Relaxed structures: Fm-3m LaTe(100) on Pmc21 AlInN2(010) [wurtzite (10-10)]

5 cells of LaTe(100) on 6 of AlInN2(010), with [001] along [100]; the film is strained by +1.7% and −0.4% in the plane and +0.1% along its normal. The learned potential PET-MAD placed the film on the substrate, for up to three pairs of terminations. DFT then relaxed up to 6 Å on each side of the interface, with the rest of the substrate held and the rest of the film rigid, and the same atoms of each slab alone.

The interface (48 Al, 48 In, 20 La, 96 N and 20 Te atoms), relaxed in r2SCAN+rVV10:
232
Lattice="-6.5761 0 0 -3.288 -16.1045 0 0 0 48" pbc="T T F"
N -6.577 -12.97 7.038
N -3.288 -12.97 7.038
N -6.577 -7.602 7.038
N -3.289 -7.602 7.038
N -6.577 -2.234 7.038
N -3.288 -2.234 7.038
In -6.578 -10.935 7.196
In -3.29 -10.935 7.196
In -6.578 -5.567 7.196
In -3.29 -5.567 7.196
In -6.578 -0.199 7.196
In -3.29 -0.199 7.196
Al -8.22 -13.444 7.821
Al -4.932 -13.444 7.821
Al -8.22 -8.075 7.821
Al -4.932 -8.075 7.821
Al -4.932 -2.707 7.821
Al -1.644 -2.707 7.821
N -8.222 -15.322 8.06
N -4.934 -15.322 8.06
N -8.222 -9.954 8.06
N -4.934 -9.954 8.06
N -4.934 -4.585 8.06
N -1.646 -4.585 8.06
N -8.221 -12.629 9.586
N -4.933 -12.629 9.586
N -4.933 -7.261 9.586
N -1.645 -7.261 9.586
N -4.933 -1.893 9.586
N -1.645 -1.893 9.586
Al -8.22 -10.759 9.801
Al -4.932 -10.759 9.801
Al -4.932 -5.391 9.801
Al -1.644 -5.391 9.801
Al -4.932 -0.023 9.801
Al -1.644 -0.023 9.801
N -6.577 -15.595 10.616
N -3.289 -15.595 10.616
N -6.577 -10.227 10.616
N -3.289 -10.227 10.616
N -6.577 -4.859 10.616
N -3.289 -4.859 10.616
In -6.577 -13.411 10.68
In -3.289 -13.411 10.68
In -6.577 -8.043 10.68
In -3.289 -8.043 10.68
In -6.577 -2.675 10.68
In -3.289 -2.675 10.68
In -6.576 -10.74 12.711
In -3.288 -10.74 12.711
In -6.576 -5.372 12.711
In -3.288 -5.372 12.711
In -6.576 -0.004 12.711
In -3.288 -0.004 12.711
N -6.576 -12.922 12.79
N -3.288 -12.922 12.79
N -6.576 -7.554 12.79
N -3.288 -7.554 12.79
N -6.576 -2.185 12.79
N -3.288 -2.185 12.79
Al -8.22 -13.432 13.654
Al -4.932 -13.432 13.654
Al -8.22 -8.063 13.654
Al -4.932 -8.063 13.654
Al -4.932 -2.695 13.654
Al -1.644 -2.695 13.654
N -8.22 -15.308 13.806
N -4.932 -15.308 13.806
N -8.22 -9.94 13.806
N -4.932 -9.94 13.806
N -4.932 -4.572 13.806
N -1.644 -4.572 13.806
N -8.22 -12.624 15.35
N -4.932 -12.624 15.35
N -4.932 -7.256 15.35
N -1.644 -7.256 15.35
N -4.932 -1.888 15.35
N -1.644 -1.888 15.35
Al -8.22 -10.748 15.503
Al -4.932 -10.748 15.503
Al -4.932 -5.379 15.503
Al -1.644 -5.379 15.503
Al -4.932 -0.011 15.503
Al -1.644 -0.011 15.503
N -6.576 -15.606 16.366
N -3.288 -15.606 16.366
In -6.576 -13.425 16.446
In -3.288 -13.425 16.446
N -6.576 -10.238 16.366
N -3.288 -10.238 16.366
In -6.576 -8.056 16.446
In -3.288 -8.056 16.446
N -6.576 -4.87 16.366
N -3.288 -4.87 16.366
In -6.576 -2.688 16.446
In -3.288 -2.688 16.446
In -6.576 -10.74 18.473
In -3.288 -10.74 18.473
In -6.576 -5.372 18.473
In -3.288 -5.372 18.473
In -6.576 -0.004 18.473
In -3.288 -0.004 18.473
N -6.576 -12.922 18.552
N -3.288 -12.922 18.552
N -6.576 -7.554 18.552
N -3.288 -7.554 18.552
N -6.576 -2.185 18.552
N -3.288 -2.185 18.552
Al -8.22 -13.432 19.416
Al -4.932 -13.432 19.416
Al -8.22 -8.063 19.416
Al -4.932 -8.063 19.416
Al -4.932 -2.695 19.416
Al -1.644 -2.695 19.416
N -8.22 -15.308 19.569
N -4.932 -15.308 19.569
N -8.22 -9.94 19.569
N -4.932 -9.94 19.569
N -4.932 -4.572 19.569
N -1.644 -4.572 19.569
N -8.22 -12.624 21.112
N -4.932 -12.624 21.112
N -4.932 -7.256 21.112
N -1.644 -7.256 21.112
N -4.932 -1.888 21.112
N -1.644 -1.888 21.112
Al -8.22 -10.748 21.265
Al -4.932 -10.748 21.265
Al -4.932 -5.379 21.265
Al -1.644 -5.379 21.265
Al -4.932 -0.011 21.265
Al -1.644 -0.011 21.265
N -6.576 -15.606 22.128
N -3.288 -15.606 22.128
N -6.576 -10.238 22.128
N -3.288 -10.238 22.128
N -6.576 -4.87 22.128
N -3.288 -4.87 22.128
In -6.576 -13.425 22.208
In -3.288 -13.425 22.208
In -6.576 -8.056 22.208
In -3.288 -8.056 22.208
In -6.576 -2.688 22.208
In -3.288 -2.688 22.208
In -6.55 -10.728 24.242
In -3.325 -10.741 24.244
In -3.245 -0.02 24.223
In -0.04 -0.013 24.224
N -6.568 -12.899 24.304
N -3.282 -12.909 24.315
N -6.588 -7.549 24.315
N -3.308 -7.531 24.297
In -6.608 -5.362 24.252
In -3.266 -5.346 24.252
N -6.581 -2.195 24.299
N -3.285 -2.201 24.301
Al -1.681 -8.059 25.14
N -8.217 -15.302 25.201
Al -8.202 -13.432 25.165
Al -4.935 -13.422 25.175
Al -4.928 -8.049 25.161
Al -4.936 -2.685 25.164
Al -1.642 -2.701 25.187
N -8.227 -9.94 25.287
N -4.939 -4.558 25.311
N -4.932 -15.293 25.369
N -4.938 -9.914 25.412
N -1.646 -4.579 25.433
N -4.936 -12.595 26.85
N -1.706 -7.238 26.831
N -1.637 -1.855 26.818
Al -8.212 -16.085 26.858
N -8.174 -12.683 26.905
Al -8.222 -10.803 26.943
N -4.94 -7.202 26.862
N -4.932 -1.88 26.853
Al -4.955 -5.291 27.003
Al -1.654 -0.004 27.107
Al -4.92 -10.746 27.152
Al -1.65 -5.377 27.188
In -6.619 -8.116 27.73
N -6.677 -15.665 27.919
N -9.767 -15.633 27.916
In -3.311 -13.45 27.963
N -3.186 -10.307 27.97
N -6.683 -10.229 27.982
In -3.313 -8.041 28.036
In -3.265 -2.591 28.035
In -6.505 -13.441 28.114
N -6.525 -4.959 28.125
N -3.353 -4.932 28.11
In -6.586 -2.569 28.065
La -4.917 -0.152 29.783
La -8.367 -10.109 29.924
La -4.855 -5.943 29.863
La -1.565 -3.644 30.576
Te -1.458 -6.856 31.008
Te -8.358 -13.197 31.123
La -5.044 -13.19 31.181
Te -5.011 -9.984 31.189
Te -1.65 -0.3 31.172
Te -4.86 -3.16 31.299
La -1.629 -6.8 34.231
Te -1.637 -3.575 34.235
La -8.293 -13.211 34.33
Te -8.253 -9.998 34.295
La -4.962 -9.955 34.301
Te -4.919 -6.747 34.281
La -1.675 -0.357 34.303
Te -4.964 -0.313 34.343
Te -5.003 -13.212 34.397
La -4.93 -3.54 34.377
Te -8.244 -13.198 37.507
Te -4.956 -9.977 37.507
Te -1.668 -6.756 37.507
Te -4.956 -3.535 37.507
Te -1.668 -0.314 37.507
La -4.957 -13.198 37.658
La -8.245 -9.977 37.658
La -4.957 -6.756 37.658
La -1.669 -3.535 37.658
La -4.957 -0.315 37.658
La -8.247 -13.194 40.576
La -4.959 -9.973 40.576
La -1.671 -6.752 40.576
La -4.959 -3.531 40.576
La -1.671 -0.31 40.576
Te -4.956 -13.195 40.984
Te -8.244 -9.974 40.984
Te -4.956 -6.753 40.984
Te -1.668 -3.532 40.984
Te -4.956 -0.311 40.984

The strained slab of Fm-3m LaTe(100) alone (20 La and 20 Te atoms), relaxed in r2SCAN+rVV10:
40
Lattice="-6.5761 0 0 -3.288 -16.1045 0 0 0 24" pbc="T T F"
Te -8.291 -13.136 6.956
Te -4.99 -9.914 6.957
Te -1.708 -6.695 6.956
Te -5.001 -3.473 6.955
Te -1.7 -0.253 6.957
La -5.007 -13.136 7.384
La -8.275 -9.916 7.383
La -4.995 -6.693 7.383
La -1.715 -3.474 7.383
La -4.985 -0.252 7.383
La -8.275 -13.139 10.275
La -5.001 -9.918 10.275
La -1.708 -6.696 10.275
La -4.988 -3.476 10.274
La -1.716 -0.254 10.275
Te -4.985 -13.138 10.491
Te -8.291 -9.917 10.49
Te -4.996 -6.697 10.491
Te -1.699 -3.475 10.491
Te -5.005 -0.256 10.49
Te -8.286 -13.142 13.546
Te -4.998 -9.921 13.546
Te -1.71 -6.7 13.546
Te -4.998 -3.479 13.546
Te -1.71 -0.258 13.546
La -4.998 -13.142 13.697
La -8.287 -9.921 13.697
La -4.998 -6.7 13.697
La -1.71 -3.479 13.697
La -4.998 -0.258 13.697
La -8.289 -13.138 16.615
La -5.001 -9.917 16.615
La -1.713 -6.696 16.615
La -5.001 -3.475 16.615
La -1.713 -0.254 16.615
Te -4.998 -13.138 17.022
Te -8.286 -9.918 17.022
Te -4.998 -6.697 17.022
Te -1.71 -3.476 17.022
Te -4.998 -0.255 17.022
